Relaxed surfaces of BaNi3P8 (Cmcm)

Miller indices refer to the conventional cell with roughly a = 6.9 Å, b = 18.4 Å, c = 6.8 Å. A slab's termination, or an adsorbate's site, needn't be the most stable one. Unless it was free, the lattice is the bulk crystal's, which may come from another functional.

A (010) slab (4 Ba, 12 Ni and 32 P atoms), relaxed in r2SCAN with the first 24 atoms held:
48
Lattice="6.7134 0 0 0 6.6316 0 0 0 33.9685" pbc="T T F"
Ba 1.678 0 12.445
P 5.035 1.696 13.579
P 5.035 4.936 13.579
P 3.431 3.316 13.789
P 6.639 3.316 13.789
Ni 5.035 0 14.879
Ni 1.678 3.316 15.117
P 0.075 0 16.207
P 3.282 0 16.207
P 1.678 1.62 16.417
P 1.678 5.012 16.417
Ba 5.035 3.316 17.551
P 3.982 0 18.246
P 6.088 0 18.246
P 1.678 2.209 18.69
P 1.678 4.423 18.69
Ni 0 1.32 19.824
Ni 3.357 1.32 19.824
Ni 0 5.312 19.824
Ni 3.357 5.312 19.824
P 5.035 2.209 20.957
P 5.035 4.423 20.957
P 0.625 0 21.401
P 2.732 0 21.401
Ba 5.025 0 8.099
P 3.46 3.316 8.211
P 5.54 3.316 8.602
P 1.662 1.048 9.453
P 1.662 5.584 9.453
Ni 3.551 2.054 10.081
Ni 3.551 4.578 10.081
Ni 6.509 2.03 10.161
Ni 6.509 4.601 10.161
P 5.014 1.09 11.414
P 5.014 5.542 11.414
P 0.627 3.316 11.681
P 2.766 3.316 11.698
Ba 1.677 3.316 22.489
P 5.035 1.62 23.216
P 5.035 5.012 23.216
P 3.469 0 23.428
P 6.602 0 23.428
Ni 5.035 3.316 24.464
Ni 1.678 0 24.623
P 1.678 1.848 25.639
P 1.678 4.783 25.639
P 0.12 3.316 25.657
P 3.235 3.316 25.651
